Relaxed structures from a DFT study of one Rh atom on free-standing monolayer 1H-MoSe2 with one Mo vacancy

They can include metastable forms and reference structures, such as a clean host or a free molecule. Learned potentials proposed many of the starting structures, and made any amorphous part.

A slab (Mo26RhSe54, net moment 3 μB), relaxed in r2SCAN+rVV10:
81
Lattice="14.8664 8.5831 0 -14.8664 8.5831 0 0 0 17" pbc="T T F"
Se -8.221 4.754 6.132
Se -9.876 7.612 6.101
Se -6.596 7.633 6.141
Se -4.967 10.5 6.141
Se -1.658 10.487 6.138
Se 1.669 10.478 6.135
Se 4.997 10.47 6.133
Se -3.314 13.349 6.133
Se -0.014 13.328 6.11
Se 3.364 13.292 6.086
Se 1.694 16.117 6.097
Se -3.232 1.913 6.224
Se 3.22 1.921 6.217
Se -4.927 4.764 6.166
Se -1.636 4.774 6.224
Se 1.647 4.799 6.216
Se 4.952 4.757 6.176
Se 8.26 4.773 6.156
Se -3.299 7.64 6.152
Se 0.005 7.637 6.17
Se 3.323 7.632 6.159
Se 6.635 7.619 6.157
Se 9.954 7.637 6.165
Se -8.292 10.51 6.16
Se 8.307 10.484 6.16
Se -1.596 16.207 6.184
Se 0.005 1.782 6.551
Mo 1.707 14.199 7.731
Mo -4.934 2.865 7.841
Mo 4.935 2.861 7.843
Mo -6.594 5.723 7.802
Mo 6.615 5.717 7.823
Mo -3.313 5.763 7.835
Mo 3.33 5.754 7.84
Mo -11.523 8.519 7.763
Mo -8.258 8.582 7.792
Mo -4.956 8.599 7.803
Mo -1.652 8.602 7.814
Mo 1.668 8.597 7.813
Mo 4.984 8.585 7.809
Mo 8.282 8.577 7.818
Mo 11.585 8.58 7.849
Mo -6.614 11.446 7.809
Mo -3.309 11.446 7.799
Mo 0.006 11.435 7.784
Mo 3.341 11.424 7.786
Mo 6.633 11.436 7.799
Mo -4.944 14.303 7.812
Mo -1.659 14.276 7.793
Mo 4.977 14.291 7.772
Mo 1.611 2.976 7.936
Mo 0.01 5.774 7.872
Mo -1.67 2.937 7.954
Se 1.585 16.217 9.234
Se -8.249 4.765 9.448
Se -9.895 7.599 9.442
Se 0.019 13.343 9.426
Se 3.337 13.332 9.441
Se -1.576 16.218 9.415
Se -4.962 4.786 9.485
Se 4.971 4.771 9.494
Se -1.683 4.892 9.547
Se 1.692 4.9 9.55
Se -6.609 7.636 9.455
Se 6.628 7.629 9.474
Se 9.927 7.613 9.483
Se -3.315 7.676 9.479
Se 0.007 7.696 9.494
Se 3.331 7.671 9.481
Se -11.624 10.414 9.512
Se -8.261 10.48 9.468
Se -4.958 10.5 9.463
Se -1.648 10.511 9.459
Se 1.67 10.508 9.451
Se 4.984 10.491 9.46
Se 8.267 10.487 9.476
Se 11.548 10.474 9.533
Se -6.596 13.347 9.473
Se -3.297 13.348 9.468
Se -0.016 2.33 9.844
Rh -13.578 9.248 10.914

A slab (Mo26RhSe54, net moment 3 μB), relaxed in r2SCAN+rVV10:
81
Lattice="14.8664 8.5831 0 -14.8664 8.5831 0 0 0 17" pbc="T T F"
Se -3.289 1.902 6.849
Se 3.293 1.914 6.849
Se 0.007 2.044 6.808
Se -4.962 4.767 6.84
Se -1.659 4.811 6.841
Se 1.662 4.82 6.836
Se 4.965 4.77 6.84
Se -9.925 7.617 6.82
Se -6.623 7.626 6.844
Se -3.321 7.634 6.84
Se 0 7.649 6.837
Se 3.323 7.639 6.839
Se 6.624 7.63 6.843
Se 9.926 7.617 6.829
Se -8.267 10.484 6.844
Se -4.969 10.485 6.838
Se -1.67 10.475 6.844
Se 1.671 10.477 6.843
Se 4.968 10.492 6.837
Se 8.271 10.487 6.844
Se -6.601 13.348 6.85
Se -3.31 13.337 6.818
Se -0.001 13.28 6.819
Se 6.599 13.35 6.849
Se 3.298 13.351 6.821
Se -1.565 16.208 6.933
Se 1.526 16.248 6.954
Rh -0.063 0.28 8.5
Mo -4.946 2.863 8.501
Mo -1.648 2.913 8.5
Mo 1.663 2.932 8.5
Mo 4.955 2.865 8.5
Mo -6.611 5.72 8.5
Mo -3.32 5.733 8.5
Mo 3.321 5.738 8.499
Mo 6.612 5.723 8.5
Mo 0.003 5.755 8.499
Mo -11.524 8.576 8.499
Mo -8.281 8.572 8.5
Mo -4.971 8.584 8.5
Mo -1.664 8.577 8.499
Mo 1.665 8.579 8.498
Mo 4.973 8.59 8.499
Mo 8.281 8.575 8.5
Mo 11.545 8.565 8.501
Mo -6.612 11.434 8.501
Mo -3.327 11.443 8.499
Mo 0.002 11.409 8.498
Mo 3.324 11.449 8.498
Mo 6.613 11.437 8.499
Mo -1.633 14.17 8.499
Mo 1.618 14.19 8.498
Mo -4.937 14.305 8.501
Mo 4.934 14.31 8.499
Se 1.526 16.247 10.044
Se -1.564 16.207 10.067
Se -3.289 1.902 10.152
Se 3.292 1.913 10.151
Se 0.008 2.043 10.192
Se -4.962 4.767 10.161
Se -1.659 4.811 10.159
Se 1.662 4.821 10.163
Se 4.965 4.77 10.16
Se -9.926 7.616 10.179
Se -6.623 7.626 10.157
Se -3.319 7.635 10.159
Se 0.001 7.649 10.16
Se 3.322 7.64 10.158
Se 6.623 7.631 10.157
Se 9.926 7.617 10.172
Se -8.267 10.484 10.156
Se -4.968 10.485 10.162
Se -1.669 10.476 10.153
Se 1.671 10.477 10.152
Se 4.967 10.492 10.16
Se 8.27 10.487 10.156
Se -6.601 13.348 10.152
Se -3.309 13.336 10.181
Se 0 13.279 10.177
Se 6.598 13.35 10.15
Se 3.298 13.35 10.175

A slab (Mo26RhSe54, net moment 1 μB), relaxed in r2SCAN+rVV10:
81
Lattice="14.8664 8.5831 0 -14.8664 8.5831 0 0 0 17" pbc="T T F"
Se -3.286 1.901 6.394
Se 3.284 1.901 6.394
Se -8.262 4.774 6.367
Se -4.952 4.768 6.365
Se -1.647 4.776 6.379
Se 1.645 4.776 6.379
Se 4.949 4.768 6.365
Se 8.26 4.774 6.367
Se -9.913 7.628 6.379
Se -6.607 7.63 6.354
Se -3.302 7.638 6.354
Se -0.001 7.632 6.367
Se 3.3 7.638 6.354
Se 6.605 7.63 6.354
Se 9.911 7.628 6.379
Se -8.267 10.493 6.365
Se -4.961 10.496 6.354
Se -1.651 10.502 6.365
Se 1.649 10.502 6.365
Se 4.959 10.496 6.354
Se 8.265 10.493 6.365
Se -3.31 13.36 6.379
Se -0.001 13.378 6.394
Se 3.308 13.36 6.379
Se -0.001 1.846 6.558
Se -13.274 7.668 6.559
Se 13.272 7.668 6.559
Mo -4.959 2.867 8.034
Mo 4.957 2.867 8.034
Mo -9.903 5.722 8.039
Mo -6.604 5.727 8.018
Mo -3.31 5.745 8.024
Mo -0.001 5.737 8.039
Mo 3.308 5.745 8.024
Mo 6.602 5.727 8.018
Mo 9.901 5.722 8.039
Mo -8.243 8.584 8.024
Mo -4.957 8.588 8.011
Mo -1.655 8.591 8.018
Mo 1.653 8.591 8.018
Mo 4.954 8.588 8.011
Mo 8.24 8.584 8.024
Mo -6.611 11.446 8.018
Mo -3.317 11.436 8.024
Mo -0.001 11.446 8.034
Mo 3.315 11.436 8.024
Mo 6.608 11.446 8.018
Mo -1.687 2.908 8.065
Mo 1.685 2.908 8.065
Mo -11.511 8.596 8.066
Mo 11.509 8.596 8.066
Mo -1.672 14.26 8.066
Mo 1.67 14.26 8.066
Se -3.327 1.925 9.713
Se 3.325 1.925 9.714
Se -8.245 4.764 9.682
Se -4.961 4.783 9.681
Se -1.673 4.828 9.71
Se 1.671 4.828 9.71
Se 4.959 4.783 9.681
Se 8.243 4.764 9.682
Se -9.854 7.625 9.71
Se -6.593 7.631 9.678
Se -3.309 7.649 9.678
Se 3.307 7.649 9.678
Se 6.591 7.631 9.678
Se 9.852 7.625 9.71
Se -0.001 7.652 9.682
Se -8.25 10.494 9.681
Se -4.967 10.484 9.678
Se -1.659 10.486 9.681
Se 1.657 10.486 9.681
Se 4.965 10.484 9.678
Se 8.247 10.494 9.681
Se -3.342 13.311 9.71
Se -0.001 13.331 9.714
Se 3.34 13.311 9.71
Se -0.001 2.141 9.842
Se -13.017 7.52 9.843
Se 13.015 7.52 9.842
Rh -0.001 0.005 10.646
